Relaxed surfaces of TlBa2TaNb2O10 (Pmma)

Miller indices refer to the conventional cell with roughly a = 7.9 Å, b = 15.6 Å, c = 4.0 Å. A slab's termination, or an adsorbate's site, needn't be the most stable one. Unless it was free, the lattice is the bulk crystal's, which may come from another functional.

A (011) slab (12 Ba, 12 Nb, 60 O, 6 Ta and 6 Tl atoms), relaxed in r2SCAN with the first 34 atoms held:
96
Lattice="7.9123 0 0 0 16.25 0 0 0 27.3265" pbc="T T F"
O 0 14.801 11.742
O 3.956 14.801 11.742
O 0 8.134 12.109
O 3.956 8.134 12.109
Ba 1.978 0.77 12.299
Ba 5.934 0.769 12.301
Nb 0 9.839 12.537
Nb 3.956 9.839 12.537
O 1.978 10.228 12.63
O 5.934 10.226 12.639
O 0 2.637 12.769
O 3.956 2.637 12.769
Tl 5.934 6.365 12.978
O 0 12.407 13.183
O 3.956 12.407 13.183
Ta 0 14.318 13.663
O 1.978 14.318 13.663
Ta 3.956 14.318 13.663
O 5.934 14.318 13.663
O 0 16.23 14.144
O 3.956 16.23 14.144
Tl 1.978 6.021 14.348
O 0 9.75 14.557
O 3.956 9.75 14.557
O 1.978 2.161 14.687
O 5.934 2.158 14.696
Nb 0 2.547 14.789
Nb 3.956 2.547 14.789
Ba 1.978 11.617 15.026
Ba 5.934 11.617 15.027
O 0 4.253 15.218
O 3.956 4.253 15.218
O 0 13.835 15.584
O 3.956 13.835 15.584
Tl 5.797 9.016 6.48
O 4.157 10.469 7.374
O 7.727 9.927 7.643
O 3.964 16.116 7.962
O 7.897 0.178 8.401
Ba 2.05 1.84 8.423
Ba 5.846 1.874 8.421
O 1.955 11.47 8.822
Nb 7.843 11.22 8.855
Nb 3.882 11.446 8.852
O 5.985 11.604 8.937
O 3.937 3.472 9.039
O 0.063 13.348 9.002
O 7.911 3.219 9.103
O 3.93 13.378 9.272
Ta 0.007 15.074 9.637
Ta 3.963 15.411 9.641
O 5.982 15.319 9.937
O 1.934 15.383 9.944
O 3.984 0.945 10.392
Tl 2.051 6.961 10.513
O 0.016 10.742 10.697
O 3.956 10.74 10.665
O 1.944 3.012 10.894
O 5.956 3.081 10.917
Nb 3.943 3.524 10.914
Nb 0.003 3.609 10.939
O 0.068 5.355 11.229
Ba 2.004 12.717 11.293
Ba 5.887 12.723 11.305
O 3.864 5.242 11.363
O 7.82 7.144 15.963
Ba 1.931 15.913 16.021
Ba 5.961 15.919 16.034
O 4.024 7.031 16.098
Nb 3.959 8.777 16.387
Nb 7.899 8.863 16.412
O 1.999 9.305 16.41
O 5.9 9.375 16.432
O 3.972 1.644 16.629
O 0 1.647 16.662
Tl 6.007 5.426 16.813
O 0.027 11.442 16.934
O 2.026 13.318 17.389
O 5.89 13.254 17.382
Ta 0.007 13.226 17.685
Ta 3.963 13.563 17.689
O 7.886 15.258 18.054
O 3.954 9.168 18.223
O 7.893 8.915 18.287
O 4.019 15.289 18.325
O 2.029 0.782 18.39
O 5.911 0.917 18.505
Nb 7.838 0.941 18.475
Nb 3.886 1.167 18.472
Ba 1.89 10.513 18.905
Ba 6.006 10.546 18.903
O 3.941 12.208 18.925
O 0.008 12.521 19.365
O 3.771 2.46 19.684
O 0.201 1.918 19.953
Tl 1.841 3.371 20.847

A (101) slab (12 Ba, 12 Nb, 60 O, 6 Ta and 6 Tl atoms), relaxed in r2SCAN with the first 32 atoms held:
96
Lattice="8.8487 0 0 0 15.7597 0 0 0 25.5424" pbc="T T F"
Ta 1.764 0 11.442
O 6.188 0 11.442
O 1.764 1.971 11.442
O 6.188 4.213 11.442
Nb 1.764 4.618 11.442
O 1.764 6.377 11.442
O 1.764 9.383 11.442
Nb 1.764 11.141 11.442
O 6.188 11.547 11.442
O 1.764 13.789 11.442
O 3.533 0 12.328
Ba 7.957 2.287 12.327
O 3.53 4.219 12.332
O 3.53 11.541 12.332
Ba 7.957 13.472 12.327
Tl 7.641 7.88 12.96
O 0.877 0 13.214
Ta 5.301 0 13.214
O 5.301 1.971 13.214
O 0.877 4.213 13.214
Nb 5.301 4.618 13.214
O 5.301 6.377 13.214
O 5.301 9.383 13.214
Nb 5.301 11.141 13.214
O 0.877 11.547 13.214
O 5.301 13.789 13.214
Tl 2.962 7.88 13.468
O 7.07 0 14.099
Ba 2.645 2.287 14.1
O 7.072 4.219 14.095
O 7.072 11.541 14.095
Ba 2.645 13.472 14.1
O 3.239 4.94 6.775
O 3.236 10.812 6.779
O 3.359 1.818 7.418
O 3.357 13.935 7.421
Nb 3.7 3.809 7.98
O 7.976 4.308 8.036
O 7.972 11.452 8.044
Nb 3.697 11.944 7.982
Ta 3.648 15.757 7.978
O 8.234 15.756 7.989
Ba 0.537 2.344 8.508
Ba 0.536 13.413 8.511
O 5.346 4.153 8.726
O 5.343 11.6 8.729
O 5.289 15.755 8.676
Tl 0.403 7.875 9.273
O 2.642 -0.001 9.484
Ta 7.223 0 9.539
O 2.62 4.009 9.514
O 2.616 11.745 9.517
Nb 7.179 4.645 9.611
Nb 7.175 11.111 9.619
O 7.085 1.943 9.704
O 7.088 13.816 9.716
O 7.134 6.439 9.757
O 7.136 9.317 9.765
Tl 5.185 7.878 10.241
O 0.034 0.002 10.56
O 0.054 4.18 10.551
O 0.052 11.579 10.559
Ba 4.578 2.242 10.736
Ba 4.574 13.517 10.735
O 4.385 0.103 14.969
O 8.815 2.028 14.967
O 4.506 11.52 15.021
O 0.122 13.822 15.041
Ta 0.03 0.022 15.082
O 4.522 4.248 15.057
Nb 8.68 4.516 15.097
O 8.712 6.326 15.108
O 8.695 9.388 15.106
Nb 8.707 11.188 15.075
O 1.858 0.305 15.763
Ba 6.226 2.01 16.018
O 1.726 4.273 15.995
O 1.722 11.486 15.959
Ba 6.146 13.591 16.101
O 3.286 8.822 16.193
Nb 3.384 10.654 16.34
Nb 3.463 4.278 16.625
O 7.992 3.972 16.715
O 8.009 11.775 16.684
O 3.408 13.805 16.693
O 8.168 0.012 16.84
Tl 0.53 7.845 16.83
Ta 3.512 15.634 16.961
O 3.576 2.498 17.145
O 5.25 0.056 17.529
Ba 0.822 2.03 17.698
Ba 0.984 13.475 17.681
O 3.801 5.547 17.847
O 3.909 10.98 17.985
Tl 4.566 7.893 18.103
O 2.301 15.752 18.383

A (210) slab (12 Ba, 12 Nb, 60 O, 6 Ta and 6 Tl atoms), relaxed in r2SCAN with the first 34 atoms held:
96
Lattice="3.9617 0 0 0 32.4973 0 0 0 27.3113" pbc="T T F"
O 0 2.408 11.737
O 0 18.657 11.737
O 0 9.074 12.103
O 0 25.323 12.103
Ba 1.98 0.19 12.294
Ba 1.982 16.438 12.294
Nb 0 7.369 12.531
Nb 0 23.618 12.531
O 1.981 6.976 12.63
O 1.981 23.224 12.63
O 0.005 14.565 12.764
O 3.957 30.814 12.764
O 0 4.801 13.176
O 0 21.05 13.176
Ta 0 2.89 13.656
O 1.981 2.89 13.656
Tl 1.275 11.014 13.656
Ta 0 19.138 13.656
O 1.981 19.138 13.656
Tl 2.687 27.263 13.656
O 0 0.978 14.135
O 0 17.227 14.135
O 0.005 7.463 14.547
O 3.957 23.712 14.547
O 1.981 15.052 14.681
O 1.981 31.301 14.681
Nb 0 14.659 14.78
Nb 0 30.908 14.78
Ba 1.982 5.59 15.017
Ba 1.98 21.838 15.017
O 0 12.954 15.208
O 0 29.202 15.208
O 0 3.371 15.574
O 0 19.62 15.574
Tl 1.983 7.759 6.548
O 0.004 6.618 7.254
O 3.956 1.012 7.951
O 3.961 23.921 7.955
Ba 1.976 15.125 8.27
Ba 1.97 31.688 8.4
O 3.96 16.945 8.563
O 1.98 22.013 8.704
Nb 3.961 22.434 8.781
Nb 3.943 5.692 8.896
O 1.98 5.769 8.87
O 3.957 13.837 9.037
O 3.956 29.97 8.998
O 3.961 20.087 9.058
O 3.959 3.821 9.231
Ta 3.956 1.745 9.627
Ta 3.961 18.388 9.709
O 1.975 1.839 9.824
Tl 1.873 27.337 9.922
O 1.98 18.188 10.034
O 3.951 32.429 10.379
O 0 6.416 10.664
O 3.961 22.673 10.688
O 1.974 14.306 10.833
O 1.962 30.345 10.845
Nb 3.947 13.621 10.924
Nb 3.928 30.046 10.876
Ba 1.98 20.872 11.207
Ba 1.976 4.406 11.312
O 3.949 11.951 11.31
O 3.901 28.245 11.314
Ba 1.986 1.373 15.999
O 0.061 10.032 15.997
O 0.012 26.326 16.001
Ba 1.981 17.405 16.104
Nb 0.034 8.23 16.436
Nb 0.014 24.656 16.388
O 2 7.932 16.467
O 1.988 23.971 16.478
O 0.001 15.604 16.624
O 0 31.86 16.647
O 0.011 5.848 16.932
O 1.982 20.089 17.277
Tl 2.089 10.939 17.39
O 1.987 3.94 17.487
Ta 0.001 19.888 17.603
Ta 0.006 4.034 17.684
O 0.002 1.958 18.08
O 0.005 8.306 18.313
O 0.001 18.19 18.253
O 0.005 24.44 18.275
O 1.981 0.01 18.441
Nb 0.018 0.088 18.415
Nb 0.001 15.843 18.53
O 1.982 16.264 18.608
O 0.002 21.331 18.748
Ba 1.992 6.589 18.911
Ba 1.986 23.152 19.042
O 0.005 4.767 19.36
O 0.001 14.356 19.357
O 3.958 31.659 20.058
Tl 1.979 30.518 20.763

A (100) slab (8 Ba, 8 Nb, 40 O, 4 Ta and 4 Tl atoms), relaxed in r2SCAN with the first 32 atoms held:
64
Lattice="3.9617 0 0 0 15.7597 0 0 0 29.6466" pbc="T T F"
O 0 0 11.856
Ba 1.98 2.287 11.856
O 3.957 4.219 11.856
Tl 2.687 7.88 11.856
O 3.957 11.541 11.856
Ba 1.98 13.472 11.856
Ta 0 0 13.834
O 1.981 0 13.834
O 0 1.971 13.834
O 1.981 4.213 13.834
Nb 0 4.618 13.834
O 0 6.377 13.834
O 0 9.383 13.834
Nb 0 11.141 13.834
O 1.981 11.547 13.834
O 0 13.789 13.834
O 0 0 15.812
Ba 1.982 2.287 15.812
O 0.005 4.219 15.812
Tl 1.275 7.88 15.812
O 0.005 11.541 15.812
Ba 1.982 13.472 15.812
Ta 0 0 17.79
O 1.981 0 17.79
O 0 1.971 17.79
O 1.981 4.213 17.79
Nb 0 4.618 17.79
O 0 6.377 17.79
O 0 9.383 17.79
Nb 0 11.141 17.79
O 1.981 11.547 17.79
O 0 13.789 17.79
O 3.959 0 7.834
Ba 1.97 2.315 7.947
Ba 1.97 13.444 7.947
O 3.957 4.04 8.006
O 3.957 11.719 8.006
Tl 1.366 7.88 8.448
Ta 3.956 0 9.725
O 1.975 0 9.841
Nb 3.935 4.571 9.792
O 3.928 6.385 9.799
O 3.928 9.374 9.799
Nb 3.935 11.188 9.792
O 3.952 1.974 9.868
O 1.969 4.171 9.91
O 1.969 11.589 9.91
O 3.952 13.786 9.868
Ba 1.982 2.23 19.754
Ba 1.982 13.53 19.754
O 3.961 0 19.861
O 0 4.142 19.874
O 0 11.617 19.874
Tl 2.208 7.88 21.616
Ta 0 0 21.737
Nb 0.013 4.19 21.751
Nb 0.013 11.569 21.751
O 1.976 0 21.934
O 3.955 1.935 21.868
O 1.975 3.905 21.946
O 1.975 11.855 21.946
O 3.955 13.825 21.868
O 3.95 5.88 22.271
O 3.95 9.879 22.271

A (301) slab (20 Ba, 20 Nb, 100 O, 10 Ta and 10 Tl atoms), relaxed in r2SCAN with the first 65 atoms held:
160
Lattice="14.278 0 0 0 15.7597 0 0 0 28.4238" pbc="T T F"
Tl 2.228 7.88 11.9
O 8.779 0 12.291
Ba 1.639 2.287 12.291
O 8.783 4.219 12.288
O 8.783 11.541 12.288
Ba 1.639 13.472 12.291
Ta 4.385 0 12.84
O 11.524 0 12.84
O 4.385 1.971 12.84
O 11.524 4.213 12.84
Nb 4.385 4.618 12.84
O 4.385 6.377 12.84
O 4.385 9.383 12.84
Nb 4.385 11.141 12.84
O 11.524 11.547 12.84
O 4.385 13.789 12.84
O 14.269 0 13.389
Ba 7.13 2.287 13.388
O 14.265 4.219 13.391
O 14.265 11.541 13.391
Ba 7.13 13.472 13.388
Tl 6.542 7.88 13.78
O 2.736 0 13.937
Ta 9.875 0 13.937
O 9.875 1.971 13.937
O 2.736 4.213 13.937
Nb 9.875 4.618 13.937
O 9.875 6.377 13.937
O 9.875 9.383 13.937
Nb 9.875 11.141 13.937
O 2.736 11.547 13.937
O 9.875 13.789 13.937
Tl 13.208 7.88 14.095
O 5.481 0 14.486
Ba 12.619 2.287 14.487
O 5.485 4.219 14.484
O 5.485 11.541 14.484
Ba 12.619 13.472 14.487
Ta 1.087 0 15.035
O 8.226 0 15.035
O 1.087 1.971 15.035
O 8.226 4.213 15.035
Nb 1.087 4.618 15.035
O 1.087 6.377 15.035
O 1.087 9.383 15.035
Nb 1.087 11.141 15.035
O 8.226 11.547 15.035
O 1.087 13.789 15.035
O 10.971 0 15.584
Ba 3.833 2.287 15.584
O 10.967 4.219 15.587
O 10.967 11.541 15.587
Ba 3.833 13.472 15.584
Tl 3.244 7.88 15.975
Ta 6.577 0 16.133
O 13.716 0 16.133
O 6.577 1.971 16.133
O 13.716 4.213 16.133
Nb 6.577 4.618 16.133
O 6.577 6.377 16.133
O 6.577 9.383 16.133
Nb 6.577 11.141 16.133
O 13.716 11.547 16.133
O 6.577 13.789 16.133
Tl 9.91 7.88 16.29
O 0.936 0 8.065
O 2.289 5.066 8.248
O 2.289 10.694 8.248
O 3.965 0 8.615
Ba 13.623 2.041 8.999
Ba 13.623 13.718 8.999
Ta 2.28 0 9.335
O 6.31 4.396 9.288
O 6.31 11.363 9.288
O 2.229 2.138 9.402
O 2.229 13.622 9.402
Nb 2.163 4.071 9.66
O 9.098 4.44 9.665
O 9.098 11.32 9.665
Nb 2.163 11.689 9.66
Ba 5.145 2.314 9.753
Ba 5.145 13.445 9.753
O 7.836 1.571 9.877
Tl 12.561 7.88 9.857
O 7.836 14.189 9.877
O 12.215 0 9.951
O 12.292 4.087 10.14
Tl 5.602 7.88 10.102
O 12.292 11.672 10.14
O 0.556 4.221 10.553
Nb 7.571 4.802 10.558
Nb 7.571 10.957 10.558
O 0.556 11.539 10.553
O 0.631 0 10.691
Ta 7.697 0 10.764
Ba 10.338 2.663 10.896
O 7.464 6.598 10.916
O 7.464 9.162 10.916
Ba 10.338 13.096 10.896
O 3.399 4.305 11.073
O 3.399 11.454 11.073
O 3.258 0 11.231
Tl 9.495 7.88 11.364
O 6.014 0 11.549
Ta 13.144 0 11.649
O 13.238 1.973 11.69
Nb 13.082 4.6 11.726
O 13.201 6.392 11.701
O 13.201 9.368 11.701
Nb 13.082 11.16 11.726
O 13.238 13.786 11.69
O 5.968 4.051 11.884
O 5.968 11.709 11.884
Ba 9.377 2.303 16.574
Ba 9.377 13.457 16.574
O 2.02 0 16.814
O 2.132 4.263 16.773
O 2.132 11.496 16.773
O 12.103 6.491 17.144
O 12.103 9.268 17.144
Ta 11.941 0 17.194
O 4.966 0 17.265
O 5.046 4.06 17.314
Nb 12.169 4.709 17.331
Nb 12.169 11.051 17.331
O 5.046 11.699 17.314
O 12.252 1.859 17.41
O 12.252 13.9 17.41
O 7.795 0 17.713
Ba 0.496 2.456 17.872
O 7.629 4.169 17.854
O 7.629 11.591 17.854
Ba 0.496 13.304 17.872
Nb 3.479 4.751 18.124
O 3.724 6.518 18.075
Tl 13.849 7.88 18.103
O 3.724 9.242 18.075
Nb 3.479 11.008 18.124
Ta 3.396 0 18.277
O 3.153 1.915 18.294
O 3.153 13.845 18.294
O 10.424 0 18.407
O 10.466 4.29 18.414
O 10.466 11.469 18.414
Tl 5.868 7.88 18.489
O 13.27 4.404 18.716
O 13.27 11.356 18.716
Nb 8.855 3.905 19.275
Nb 8.855 11.855 19.275
Ta 8.562 0 19.375
O 8.779 1.979 19.566
O 8.779 13.781 19.566
O 3.565 4.226 19.836
O 3.565 11.534 19.836
Ba 5.301 2.266 19.91
Ba 5.301 13.494 19.91
O 4.065 0 20.03
O 7.056 0 20.39
O 8.398 4.817 20.674
O 8.398 10.943 20.674
